Relaxed structures from a DFT study of an adlayer of atomic H on Al-terminated Al3Ta(110)

They can include metastable forms and reference structures, such as a clean host or a free molecule. Learned potentials proposed many of the starting structures, and made any amorphous part.

A slab (Al66H9Ta18), relaxed in rev-vdW-DF2 with the first 48 atoms held:
93
Lattice="10.8783 0 0 -2.7196 12.8247 0 0 0 25" pbc="T T F"
Al 1.36 2.138 6
Al 4.079 2.138 6
Al 6.799 2.138 6
Al 9.518 2.138 6
Al -1.36 6.412 6
Al 1.36 6.412 6
Al 4.079 6.412 6
Al 6.799 6.412 6
Al -1.36 10.687 6
Al 1.36 10.687 6
Al 4.079 10.687 6
Al 6.799 10.687 6
Al 0 0 7.36
Ta 2.72 0 7.36
Al 5.439 0 7.36
Ta 8.159 0 7.36
Ta 0 4.275 7.36
Al 2.72 4.275 7.36
Ta 5.439 4.275 7.36
Al 8.159 4.275 7.36
Al 0 8.55 7.36
Ta 2.72 8.55 7.36
Al 5.439 8.55 7.36
Ta 8.159 8.55 7.36
Al 1.36 2.138 8.72
Al 4.079 2.138 8.72
Al 6.799 2.138 8.72
Al 9.518 2.138 8.72
Al -1.36 6.412 8.72
Al 1.36 6.412 8.72
Al 4.079 6.412 8.72
Al 6.799 6.412 8.72
Al -1.36 10.687 8.72
Al 1.36 10.687 8.72
Al 4.079 10.687 8.72
Al 6.799 10.687 8.72
Ta 0 0 10.079
Al 2.72 0 10.079
Ta 5.439 0 10.079
Al 8.159 0 10.079
Al 0 4.275 10.079
Ta 2.72 4.275 10.079
Al 5.439 4.275 10.079
Ta 8.159 4.275 10.079
Ta 0 8.55 10.079
Al 2.72 8.55 10.079
Ta 5.439 8.55 10.079
Al 8.159 8.55 10.079
Al 1.356 2.132 11.423
Al 4.079 2.145 11.414
Al 6.798 2.147 11.416
Al 9.516 2.134 11.424
Al 1.367 6.405 11.42
Al 4.083 6.406 11.422
Al 6.793 6.412 11.422
Al 9.51 6.411 11.419
Al 6.794 10.681 11.45
Al -1.353 10.678 11.454
Al 1.365 10.69 11.466
Al 4.072 10.69 11.47
Ta 8.157 8.526 12.743
Ta 2.724 0 12.81
Al 5.433 0.063 12.793
Ta -0.001 4.283 12.805
Ta 5.435 4.277 12.768
Al 5.455 8.511 12.834
Ta 2.723 8.561 12.81
Ta 5.423 12.823 12.817
Al -0.012 8.495 12.905
Al 2.715 4.282 13.03
Al 8.158 4.288 13.031
Al 8.153 12.805 13.108
Al 4.09 2.137 14.1
Al 6.773 2.139 14.103
Al 9.512 2.146 14.069
Al 1.352 2.151 14.068
Al 1.364 6.412 14.077
Al 4.1 6.424 14.115
Al 6.782 6.44 14.115
Al 9.5 6.426 14.077
Al -1.406 10.586 14.147
Al 6.82 10.576 14.146
Al 1.321 10.726 14.178
Al 4.085 10.697 14.191
H 2.832 9.168 14.537
H 0.364 12.34 14.539
H 5.057 12.3 14.536
H 5.44 4.256 14.58
H 5.427 1.747 15.249
H 2.697 11.274 15.188
H 5.424 6.782 15.275
H -0.04 10.207 15.252
H 5.451 10.183 15.25

A slab (Al66H12Ta18), relaxed in rev-vdW-DF2 with the first 48 atoms held:
96
Lattice="10.8783 0 0 -2.7196 12.8247 0 0 0 25" pbc="T T F"
Al 1.36 2.138 6
Al 4.079 2.138 6
Al 6.799 2.138 6
Al 9.518 2.138 6
Al -1.36 6.412 6
Al 1.36 6.412 6
Al 4.079 6.412 6
Al 6.799 6.412 6
Al -1.36 10.687 6
Al 1.36 10.687 6
Al 4.079 10.687 6
Al 6.799 10.687 6
Al 0 0 7.36
Ta 2.72 0 7.36
Al 5.439 0 7.36
Ta 8.159 0 7.36
Ta 0 4.275 7.36
Al 2.72 4.275 7.36
Ta 5.439 4.275 7.36
Al 8.159 4.275 7.36
Al 0 8.55 7.36
Ta 2.72 8.55 7.36
Al 5.439 8.55 7.36
Ta 8.159 8.55 7.36
Al 1.36 2.138 8.72
Al 4.079 2.138 8.72
Al 6.799 2.138 8.72
Al 9.518 2.138 8.72
Al -1.36 6.412 8.72
Al 1.36 6.412 8.72
Al 4.079 6.412 8.72
Al 6.799 6.412 8.72
Al -1.36 10.687 8.72
Al 1.36 10.687 8.72
Al 4.079 10.687 8.72
Al 6.799 10.687 8.72
Ta 0 0 10.079
Al 2.72 0 10.079
Ta 5.439 0 10.079
Al 8.159 0 10.079
Al 0 4.275 10.079
Ta 2.72 4.275 10.079
Al 5.439 4.275 10.079
Ta 8.159 4.275 10.079
Ta 0 8.55 10.079
Al 2.72 8.55 10.079
Ta 5.439 8.55 10.079
Al 8.159 8.55 10.079
Al 1.355 2.14 11.447
Al 1.361 6.406 11.42
Al 4.079 6.41 11.418
Al 6.804 6.415 11.413
Al 9.515 6.411 11.413
Al 1.349 10.674 11.45
Al 4.087 10.679 11.447
Al 6.801 10.679 11.442
Al 4.091 2.13 11.46
Al 6.803 2.143 11.458
Al 9.509 2.148 11.463
Al -1.367 10.682 11.458
Ta 8.162 0.015 12.798
Ta -0.018 4.281 12.83
Ta 5.451 4.286 12.825
Al 8.156 4.323 12.805
Ta 2.733 8.539 12.775
Ta 8.166 8.557 12.784
Ta -0.017 12.792 12.784
Al 8.157 12.814 12.795
Al 0.02 8.504 12.902
Al 5.44 8.526 12.928
Al 2.707 12.771 12.956
Al 2.719 4.258 13.121
Al 1.368 2.055 14.144
Al 1.372 6.425 14.07
Al 4.069 6.428 14.066
Al 6.828 6.418 14.113
Al 9.49 6.41 14.115
Al 4.027 2.049 14.165
Al 6.752 2.144 14.175
Al 9.485 2.073 14.188
Al 1.401 10.598 14.158
Al -1.342 10.665 14.171
Al 4.109 10.664 14.165
Al 6.796 10.708 14.161
H -0.374 3.664 14.519
H 5.818 3.758 14.539
H -0.331 12.348 14.53
H 8.392 0.301 14.595
H 8.24 8.772 14.594
H 0.029 1.587 15.23
H 8.129 2.629 15.229
H 8.176 11.176 15.225
H 5.357 1.679 15.287
H 8.152 6.006 15.268
H 0.04 10.198 15.253
H 5.467 10.28 15.308

A slab (Al66H12Ta18), relaxed in rev-vdW-DF2 with the first 48 atoms held:
96
Lattice="10.8783 0 0 -2.7196 12.8247 0 0 0 25" pbc="T T F"
Al 1.36 2.138 6
Al 4.079 2.138 6
Al 6.799 2.138 6
Al 9.518 2.138 6
Al -1.36 6.412 6
Al 1.36 6.412 6
Al 4.079 6.412 6
Al 6.799 6.412 6
Al -1.36 10.687 6
Al 1.36 10.687 6
Al 4.079 10.687 6
Al 6.799 10.687 6
Al 0 0 7.36
Ta 2.72 0 7.36
Al 5.439 0 7.36
Ta 8.159 0 7.36
Ta 0 4.275 7.36
Al 2.72 4.275 7.36
Ta 5.439 4.275 7.36
Al 8.159 4.275 7.36
Al 0 8.55 7.36
Ta 2.72 8.55 7.36
Al 5.439 8.55 7.36
Ta 8.159 8.55 7.36
Al 1.36 2.138 8.72
Al 4.079 2.138 8.72
Al 6.799 2.138 8.72
Al 9.518 2.138 8.72
Al -1.36 6.412 8.72
Al 1.36 6.412 8.72
Al 4.079 6.412 8.72
Al 6.799 6.412 8.72
Al -1.36 10.687 8.72
Al 1.36 10.687 8.72
Al 4.079 10.687 8.72
Al 6.799 10.687 8.72
Ta 0 0 10.079
Al 2.72 0 10.079
Ta 5.439 0 10.079
Al 8.159 0 10.079
Al 0 4.275 10.079
Ta 2.72 4.275 10.079
Al 5.439 4.275 10.079
Ta 8.159 4.275 10.079
Ta 0 8.55 10.079
Al 2.72 8.55 10.079
Ta 5.439 8.55 10.079
Al 8.159 8.55 10.079
Al 1.359 2.135 11.434
Al 6.807 2.144 11.434
Al 9.515 2.13 11.434
Al 4.091 2.15 11.424
Al 1.363 6.402 11.431
Al 4.092 6.407 11.427
Al 9.5 6.403 11.431
Al 6.792 10.691 11.438
Al 6.796 6.416 11.461
Al -1.351 10.682 11.451
Al 1.362 10.686 11.475
Al 4.066 10.694 11.457
Ta 8.152 0.009 12.78
Al 5.444 0.055 12.794
Ta 0.018 4.27 12.78
Ta 5.466 4.28 12.782
Al 8.189 4.254 12.825
Ta 8.127 8.518 12.785
Ta 2.694 8.567 12.816
Al 5.408 8.559 12.841
Ta 0.021 12.822 12.815
Al -0.036 8.488 12.914
Al 2.737 4.286 13.074
Al -2.714 12.818 13.133
Al 4.106 2.138 14.117
Al 1.366 2.155 14.081
Al 9.507 2.168 14.132
Al 9.526 6.325 14.132
Al 1.358 6.398 14.091
Al 4.077 6.46 14.115
Al -1.386 10.594 14.146
Al 6.827 10.636 14.133
Al 6.805 2.153 14.168
Al 6.78 6.349 14.186
Al 1.358 10.699 14.192
Al 4.149 10.817 14.173
H 7.81 8.018 14.518
H 2.515 9.172 14.539
H 0.395 12.317 14.536
H 5.749 4.446 14.579
H 5.107 12.634 14.571
H 8.172 5.886 15.234
H 2.767 11.284 15.195
H 5.426 1.705 15.264
H 8.147 2.564 15.286
H 5.42 6.835 15.261
H -0.028 10.207 15.262
H 5.5 10.277 15.267

A slab (Al66H15Ta18), relaxed in rev-vdW-DF2 with the first 48 atoms held:
99
Lattice="10.8783 0 0 -2.7196 12.8247 0 0 0 25" pbc="T T F"
Al 1.36 2.138 6
Al 4.079 2.138 6
Al 6.799 2.138 6
Al 9.518 2.138 6
Al -1.36 6.412 6
Al 1.36 6.412 6
Al 4.079 6.412 6
Al 6.799 6.412 6
Al -1.36 10.687 6
Al 1.36 10.687 6
Al 4.079 10.687 6
Al 6.799 10.687 6
Al 0 0 7.36
Ta 2.72 0 7.36
Al 5.439 0 7.36
Ta 8.159 0 7.36
Ta 0 4.275 7.36
Al 2.72 4.275 7.36
Ta 5.439 4.275 7.36
Al 8.159 4.275 7.36
Al 0 8.55 7.36
Ta 2.72 8.55 7.36
Al 5.439 8.55 7.36
Ta 8.159 8.55 7.36
Al 1.36 2.138 8.72
Al 4.079 2.138 8.72
Al 6.799 2.138 8.72
Al 9.518 2.138 8.72
Al -1.36 6.412 8.72
Al 1.36 6.412 8.72
Al 4.079 6.412 8.72
Al 6.799 6.412 8.72
Al -1.36 10.687 8.72
Al 1.36 10.687 8.72
Al 4.079 10.687 8.72
Al 6.799 10.687 8.72
Ta 0 0 10.079
Al 2.72 0 10.079
Ta 5.439 0 10.079
Al 8.159 0 10.079
Al 0 4.275 10.079
Ta 2.72 4.275 10.079
Al 5.439 4.275 10.079
Ta 8.159 4.275 10.079
Ta 0 8.55 10.079
Al 2.72 8.55 10.079
Ta 5.439 8.55 10.079
Al 8.159 8.55 10.079
Al 1.355 2.138 11.446
Al 4.084 2.145 11.443
Al -1.36 6.412 11.432
Al 1.357 6.406 11.413
Al 6.8 6.418 11.414
Al 4.074 10.679 11.443
Al 6.803 10.688 11.445
Al 6.808 2.137 11.469
Al 9.514 2.134 11.457
Al 4.079 6.413 11.505
Al -1.356 10.691 11.457
Al 1.35 10.688 11.47
Al 5.439 0 12.813
Ta 8.15 0.026 12.798
Ta -0.001 4.28 12.775
Ta 5.475 4.278 12.806
Al 8.175 4.317 12.788
Al -0.018 8.508 12.788
Ta 2.681 8.547 12.806
Ta 8.157 8.544 12.775
Ta 0.007 12.799 12.799
Al -0.001 -0.001 12.883
Al 2.744 4.319 13.145
Al 5.412 8.506 13.145
Al 1.39 2.097 14.139
Al 4.071 2.077 14.128
Al 1.323 6.449 14.093
Al 6.834 6.376 14.093
Al 4.085 10.748 14.128
Al 6.765 10.728 14.139
Al 6.805 2.184 14.177
Al 9.589 2.247 14.175
Al -1.361 6.412 14.165
Al -1.434 10.575 14.175
Al 1.35 10.642 14.177
Al 4.079 6.412 14.366
H 7.928 0.597 14.528
H 0.239 12.23 14.528
H 5.83 3.87 14.556
H -0.336 4.123 14.565
H 8.493 8.706 14.565
H 2.324 8.954 14.556
H 5.422 1.655 15.224
H 8.203 2.739 15.189
H -0.049 10.088 15.19
H 2.733 11.169 15.224
H 0.05 1.749 15.282
H 8.164 5.967 15.258
H -0.008 6.857 15.257
H 8.104 11.075 15.283
H 4.079 6.412 15.982

A slab (Al66H15Ta18), relaxed in rev-vdW-DF2 with the first 48 atoms held:
99
Lattice="10.8783 0 0 -2.7196 12.8247 0 0 0 25" pbc="T T F"
Al 1.36 2.138 6
Al 4.079 2.138 6
Al 6.799 2.138 6
Al 9.518 2.138 6
Al -1.36 6.412 6
Al 1.36 6.412 6
Al 4.079 6.412 6
Al 6.799 6.412 6
Al -1.36 10.687 6
Al 1.36 10.687 6
Al 4.079 10.687 6
Al 6.799 10.687 6
Al 0 0 7.36
Ta 2.72 0 7.36
Al 5.439 0 7.36
Ta 8.159 0 7.36
Ta 0 4.275 7.36
Al 2.72 4.275 7.36
Ta 5.439 4.275 7.36
Al 8.159 4.275 7.36
Al 0 8.55 7.36
Ta 2.72 8.55 7.36
Al 5.439 8.55 7.36
Ta 8.159 8.55 7.36
Al 1.36 2.138 8.72
Al 4.079 2.138 8.72
Al 6.799 2.138 8.72
Al 9.518 2.138 8.72
Al -1.36 6.412 8.72
Al 1.36 6.412 8.72
Al 4.079 6.412 8.72
Al 6.799 6.412 8.72
Al -1.36 10.687 8.72
Al 1.36 10.687 8.72
Al 4.079 10.687 8.72
Al 6.799 10.687 8.72
Ta 0 0 10.079
Al 2.72 0 10.079
Ta 5.439 0 10.079
Al 8.159 0 10.079
Al 0 4.275 10.079
Ta 2.72 4.275 10.079
Al 5.439 4.275 10.079
Ta 8.159 4.275 10.079
Ta 0 8.55 10.079
Al 2.72 8.55 10.079
Ta 5.439 8.55 10.079
Al 8.159 8.55 10.079
Al 1.364 2.138 11.443
Al 9.506 2.141 11.445
Al 4.071 6.413 11.44
Al 6.802 6.417 11.442
Al -1.366 10.698 11.444
Al 1.346 10.685 11.436
Al 4.074 10.676 11.438
Al 4.086 2.135 11.453
Al 6.791 2.139 11.474
Al -1.35 6.416 11.456
Al 1.353 6.404 11.467
Al 6.801 10.692 11.456
Ta 8.13 0.009 12.807
Ta 5.453 4.248 12.802
Ta 0.014 4.302 12.803
Al 8.181 4.299 12.843
Ta 2.689 8.546 12.793
Al -0.014 8.591 12.792
Ta 8.159 8.559 12.78
Ta -0.007 12.811 12.787
Al 2.706 12.781 12.802
Al 2.739 4.252 12.854
Al 10.856 0.023 12.99
Al 5.426 8.552 13.167
Al 1.327 2.168 14.148
Al 9.523 2.22 14.147
Al 4.064 6.346 14.133
Al 6.757 6.36 14.134
Al 4.04 10.705 14.143
Al 4.003 2.02 14.169
Al 6.782 2.119 14.188
Al 1.36 6.491 14.188
Al 9.444 6.532 14.175
Al -1.407 10.675 14.178
Al 1.33 10.69 14.168
Al 6.787 10.72 14.17
H 7.819 0.476 14.548
H 5.719 3.719 14.54
H 0.26 4.909 14.518
H 2.988 0.093 14.591
H 2.352 8.335 14.58
H 8.511 8.363 14.565
H 5.38 1.559 15.204
H 8.154 2.627 15.245
H -0.061 7.02 15.201
H 2.663 2.535 15.278
H 2.712 5.991 15.275
H 8.086 6.016 15.274
H -0.031 10.207 15.256
H 2.704 11.116 15.284
H 8.093 11.034 15.358

A slab (Al66H15Ta18), relaxed in rev-vdW-DF2 with the first 48 atoms held:
99
Lattice="10.8783 0 0 -2.7196 12.8247 0 0 0 25" pbc="T T F"
Al 1.36 2.138 6
Al 4.079 2.138 6
Al 6.799 2.138 6
Al 9.518 2.138 6
Al -1.36 6.412 6
Al 1.36 6.412 6
Al 4.079 6.412 6
Al 6.799 6.412 6
Al -1.36 10.687 6
Al 1.36 10.687 6
Al 4.079 10.687 6
Al 6.799 10.687 6
Al 0 0 7.36
Ta 2.72 0 7.36
Al 5.439 0 7.36
Ta 8.159 0 7.36
Ta 0 4.275 7.36
Al 2.72 4.275 7.36
Ta 5.439 4.275 7.36
Al 8.159 4.275 7.36
Al 0 8.55 7.36
Ta 2.72 8.55 7.36
Al 5.439 8.55 7.36
Ta 8.159 8.55 7.36
Al 1.36 2.138 8.72
Al 4.079 2.138 8.72
Al 6.799 2.138 8.72
Al 9.518 2.138 8.72
Al -1.36 6.412 8.72
Al 1.36 6.412 8.72
Al 4.079 6.412 8.72
Al 6.799 6.412 8.72
Al -1.36 10.687 8.72
Al 1.36 10.687 8.72
Al 4.079 10.687 8.72
Al 6.799 10.687 8.72
Ta 0 0 10.079
Al 2.72 0 10.079
Ta 5.439 0 10.079
Al 8.159 0 10.079
Al 0 4.275 10.079
Ta 2.72 4.275 10.079
Al 5.439 4.275 10.079
Ta 8.159 4.275 10.079
Ta 0 8.55 10.079
Al 2.72 8.55 10.079
Ta 5.439 8.55 10.079
Al 8.159 8.55 10.079
Al 4.092 2.144 11.439
Al 6.816 2.146 11.438
Al 1.374 6.402 11.426
Al 4.1 6.4 11.434
Al 6.804 6.41 11.441
Al 9.509 6.413 11.424
Al 1.357 2.139 11.458
Al 9.516 2.15 11.458
Al -1.357 10.685 11.455
Al 1.363 10.678 11.468
Al 4.078 10.697 11.475
Al 6.801 10.685 11.454
Al 0.019 0.018 12.832
Ta 8.182 0.016 12.799
Al 5.45 0.06 12.825
Ta -0.017 4.277 12.828
Ta 5.459 4.274 12.791
Al 8.158 4.303 12.822
Ta 2.724 8.546 12.812
Al 5.431 8.511 12.842
Ta 8.156 8.547 12.787
Ta 0.023 12.8 12.792
Al -0.003 8.47 12.907
Al 2.725 4.265 13.141
Al 1.359 6.409 14.087
Al 4.095 6.429 14.13
Al 9.485 6.401 14.137
Al 1.44 2.051 14.167
Al 4.123 2.117 14.151
Al 9.544 2.092 14.205
Al 6.82 2.173 14.169
Al 6.793 6.397 14.181
Al 6.942 10.613 14.159
Al -1.243 10.702 14.155
Al 1.485 10.67 14.166
Al 4.243 10.816 14.188
H -0.395 3.706 14.526
H 2.53 9.112 14.546
H 5.685 4.276 14.596
H 7.93 8.803 14.588
H -0.203 12.342 14.552
H 5.215 12.569 14.601
H 0.14 10.164 15.215
H 5.58 10.212 15.237
H 2.871 11.235 15.22
H 8.297 11.158 15.235
H 0.133 1.65 15.28
H 5.454 1.742 15.297
H 8.189 2.624 15.275
H 8.16 5.964 15.287
H 5.43 6.811 15.291

A slab (Al66H18Ta18), relaxed in rev-vdW-DF2 with the first 48 atoms held:
102
Lattice="10.8783 0 0 -2.7196 12.8247 0 0 0 25" pbc="T T F"
Al 1.36 2.138 6
Al 4.079 2.138 6
Al 6.799 2.138 6
Al 9.518 2.138 6
Al -1.36 6.412 6
Al 1.36 6.412 6
Al 4.079 6.412 6
Al 6.799 6.412 6
Al -1.36 10.687 6
Al 1.36 10.687 6
Al 4.079 10.687 6
Al 6.799 10.687 6
Al 0 0 7.36
Ta 2.72 0 7.36
Al 5.439 0 7.36
Ta 8.159 0 7.36
Ta 0 4.275 7.36
Al 2.72 4.275 7.36
Ta 5.439 4.275 7.36
Al 8.159 4.275 7.36
Al 0 8.55 7.36
Ta 2.72 8.55 7.36
Al 5.439 8.55 7.36
Ta 8.159 8.55 7.36
Al 1.36 2.138 8.72
Al 4.079 2.138 8.72
Al 6.799 2.138 8.72
Al 9.518 2.138 8.72
Al -1.36 6.412 8.72
Al 1.36 6.412 8.72
Al 4.079 6.412 8.72
Al 6.799 6.412 8.72
Al -1.36 10.687 8.72
Al 1.36 10.687 8.72
Al 4.079 10.687 8.72
Al 6.799 10.687 8.72
Ta 0 0 10.079
Al 2.72 0 10.079
Ta 5.439 0 10.079
Al 8.159 0 10.079
Al 0 4.275 10.079
Ta 2.72 4.275 10.079
Al 5.439 4.275 10.079
Ta 8.159 4.275 10.079
Ta 0 8.55 10.079
Al 2.72 8.55 10.079
Ta 5.439 8.55 10.079
Al 8.159 8.55 10.079
Al 1.352 2.135 11.456
Al 4.072 2.134 11.456
Al 6.791 2.134 11.456
Al 9.511 2.134 11.456
Al 1.354 6.41 11.467
Al 4.073 6.415 11.467
Al 6.793 6.41 11.467
Al 9.512 6.415 11.467
Al -1.368 10.69 11.456
Al 1.353 10.691 11.456
Al 4.071 10.69 11.456
Al 6.792 10.691 11.456
Ta 2.713 0 12.809
Ta 8.152 0 12.809
Ta -0.013 4.267 12.801
Al 2.717 4.265 12.844
Ta 5.426 4.267 12.801
Al 8.156 4.265 12.844
Al -0.003 8.56 12.845
Ta 2.706 8.558 12.801
Al 5.436 8.56 12.845
Ta 8.145 8.558 12.801
Al 5.436 0 12.851
Al 10.875 0 12.851
Al 4.031 2.116 14.192
Al 9.47 2.116 14.192
Al 1.305 2.151 14.187
Al 6.744 2.151 14.187
Al 1.196 6.326 14.178
Al 6.635 6.326 14.178
Al 3.915 6.499 14.178
Al 9.354 6.499 14.178
Al -1.415 10.674 14.187
Al 1.311 10.709 14.192
Al 4.024 10.674 14.187
Al 6.75 10.709 14.192
H 2.841 0.007 14.626
H 8.28 0.004 14.626
H 0.244 4.516 14.6
H 5.684 4.516 14.6
H 2.964 8.31 14.6
H 8.404 8.31 14.6
H 2.556 5.938 15.25
H 7.995 5.938 15.25
H -0.163 6.887 15.249
H 5.276 6.887 15.249
H -0.056 1.656 15.284
H 5.383 1.655 15.284
H 2.654 2.596 15.275
H 8.094 2.596 15.275
H -0.067 10.23 15.276
H 5.373 10.23 15.276
H 2.662 11.169 15.285
H 8.101 11.169 15.285

A slab (Al66H18Ta18), relaxed in rev-vdW-DF2 with the first 48 atoms held:
102
Lattice="10.8783 0 0 -2.7196 12.8247 0 0 0 25" pbc="T T F"
Al 1.36 2.138 6
Al 4.079 2.138 6
Al 6.799 2.138 6
Al 9.518 2.138 6
Al -1.36 6.412 6
Al 1.36 6.412 6
Al 4.079 6.412 6
Al 6.799 6.412 6
Al -1.36 10.687 6
Al 1.36 10.687 6
Al 4.079 10.687 6
Al 6.799 10.687 6
Al 0 0 7.36
Ta 2.72 0 7.36
Al 5.439 0 7.36
Ta 8.159 0 7.36
Ta 0 4.275 7.36
Al 2.72 4.275 7.36
Ta 5.439 4.275 7.36
Al 8.159 4.275 7.36
Al 0 8.55 7.36
Ta 2.72 8.55 7.36
Al 5.439 8.55 7.36
Ta 8.159 8.55 7.36
Al 1.36 2.138 8.72
Al 4.079 2.138 8.72
Al 6.799 2.138 8.72
Al 9.518 2.138 8.72
Al -1.36 6.412 8.72
Al 1.36 6.412 8.72
Al 4.079 6.412 8.72
Al 6.799 6.412 8.72
Al -1.36 10.687 8.72
Al 1.36 10.687 8.72
Al 4.079 10.687 8.72
Al 6.799 10.687 8.72
Ta 0 0 10.079
Al 2.72 0 10.079
Ta 5.439 0 10.079
Al 8.159 0 10.079
Al 0 4.275 10.079
Ta 2.72 4.275 10.079
Al 5.439 4.275 10.079
Ta 8.159 4.275 10.079
Ta 0 8.55 10.079
Al 2.72 8.55 10.079
Ta 5.439 8.55 10.079
Al 8.159 8.55 10.079
Al 1.366 2.135 11.467
Al 4.086 2.14 11.467
Al 6.806 2.135 11.467
Al 9.525 2.14 11.467
Al -1.352 6.415 11.456
Al 1.367 6.416 11.456
Al 4.087 6.415 11.456
Al 6.806 6.416 11.456
Al -1.352 10.685 11.456
Al 1.367 10.683 11.456
Al 4.087 10.684 11.456
Al 6.806 10.684 11.456
Ta 0.013 4.283 12.801
Al 2.722 4.283 12.845
Ta 5.453 4.283 12.801
Al 8.161 4.283 12.845
Ta 2.727 8.55 12.809
Ta 8.166 8.55 12.809
Al -2.717 12.816 12.845
Ta 0.014 12.816 12.8
Al 2.722 12.816 12.845
Ta 5.453 12.816 12.801
Al 0.004 8.55 12.851
Al 5.443 8.55 12.851
Al 1.528 2.046 14.178
Al 6.967 2.046 14.178
Al 4.247 2.227 14.178
Al 9.686 2.227 14.178
Al -1.307 6.4 14.187
Al 1.407 6.432 14.191
Al 4.132 6.4 14.186
Al 6.846 6.432 14.191
Al -1.305 10.701 14.186
Al 1.409 10.667 14.191
Al 4.134 10.7 14.186
Al 6.848 10.666 14.191
H 2.473 0.233 14.6
H 7.911 0.233 14.6
H -0.25 4.034 14.599
H 5.19 4.035 14.6
H 2.604 8.548 14.627
H 8.041 8.549 14.627
H 0.167 1.664 15.251
H 5.606 1.664 15.251
H 2.886 2.609 15.251
H 8.326 2.609 15.252
H 2.782 5.951 15.274
H 8.222 5.952 15.274
H 0.055 6.891 15.284
H 5.494 6.891 15.284
H 0.058 10.209 15.284
H 5.497 10.208 15.284
H 2.785 11.147 15.274
H 8.225 11.148 15.274

A slab (Al66H18Ta18), relaxed in rev-vdW-DF2 with the first 48 atoms held:
102
Lattice="10.8783 0 0 -2.7196 12.8247 0 0 0 25" pbc="T T F"
Al 1.36 2.138 6
Al 4.079 2.138 6
Al 6.799 2.138 6
Al 9.518 2.138 6
Al -1.36 6.412 6
Al 1.36 6.412 6
Al 4.079 6.412 6
Al 6.799 6.412 6
Al -1.36 10.687 6
Al 1.36 10.687 6
Al 4.079 10.687 6
Al 6.799 10.687 6
Al 0 0 7.36
Ta 2.72 0 7.36
Al 5.439 0 7.36
Ta 8.159 0 7.36
Ta 0 4.275 7.36
Al 2.72 4.275 7.36
Ta 5.439 4.275 7.36
Al 8.159 4.275 7.36
Al 0 8.55 7.36
Ta 2.72 8.55 7.36
Al 5.439 8.55 7.36
Ta 8.159 8.55 7.36
Al 1.36 2.138 8.72
Al 4.079 2.138 8.72
Al 6.799 2.138 8.72
Al 9.518 2.138 8.72
Al -1.36 6.412 8.72
Al 1.36 6.412 8.72
Al 4.079 6.412 8.72
Al 6.799 6.412 8.72
Al -1.36 10.687 8.72
Al 1.36 10.687 8.72
Al 4.079 10.687 8.72
Al 6.799 10.687 8.72
Ta 0 0 10.079
Al 2.72 0 10.079
Ta 5.439 0 10.079
Al 8.159 0 10.079
Al 0 4.275 10.079
Ta 2.72 4.275 10.079
Al 5.439 4.275 10.079
Ta 8.159 4.275 10.079
Ta 0 8.55 10.079
Al 2.72 8.55 10.079
Ta 5.439 8.55 10.079
Al 8.159 8.55 10.079
Al 4.079 2.131 11.443
Al 4.08 6.416 11.448
Al 6.794 6.423 11.45
Al -1.356 10.688 11.433
Al 1.355 10.691 11.44
Al 6.795 10.683 11.447
Al 1.352 2.127 11.461
Al 6.798 2.137 11.459
Al 9.514 2.133 11.483
Al -1.355 6.422 11.463
Al 1.364 6.407 11.479
Al 4.067 10.689 11.454
Ta 8.17 0.015 12.822
Al 2.725 4.255 12.844
Ta 5.437 4.277 12.8
Al 8.157 4.336 12.811
Ta 2.69 8.541 12.807
Al -0.02 8.605 12.786
Ta 8.151 8.552 12.793
Ta 0.003 12.814 12.798
Al 8.16 12.752 12.812
Ta -0.002 4.278 12.871
Al 2.737 12.783 12.881
Al 5.421 8.594 12.994
Al 1.409 2.004 14.183
Al 9.495 2.036 14.206
Al 4.08 2.114 14.164
Al 6.753 2.237 14.167
Al 4.065 6.371 14.176
Al 6.722 6.383 14.181
Al 1.369 6.607 14.242
Al 9.418 6.556 14.196
Al -1.372 10.682 14.174
Al 1.369 10.686 14.183
Al 4.081 10.7 14.197
Al 6.798 10.69 14.182
H -0.413 3.554 14.502
H 0.478 5.048 14.463
H 2.554 0.107 14.614
H 8.388 0.488 14.584
H 5.642 4.116 14.61
H 2.417 8.376 14.613
H 8.438 8.377 14.594
H 0.036 1.512 15.219
H 8.128 2.679 15.21
H -0.093 7.049 15.241
H 5.43 1.674 15.254
H 2.732 2.572 15.264
H 2.688 5.989 15.285
H 8.079 5.984 15.278
H 5.378 6.846 15.315
H -0.007 10.201 15.258
H 2.743 11.063 15.335
H 8.14 11.107 15.308
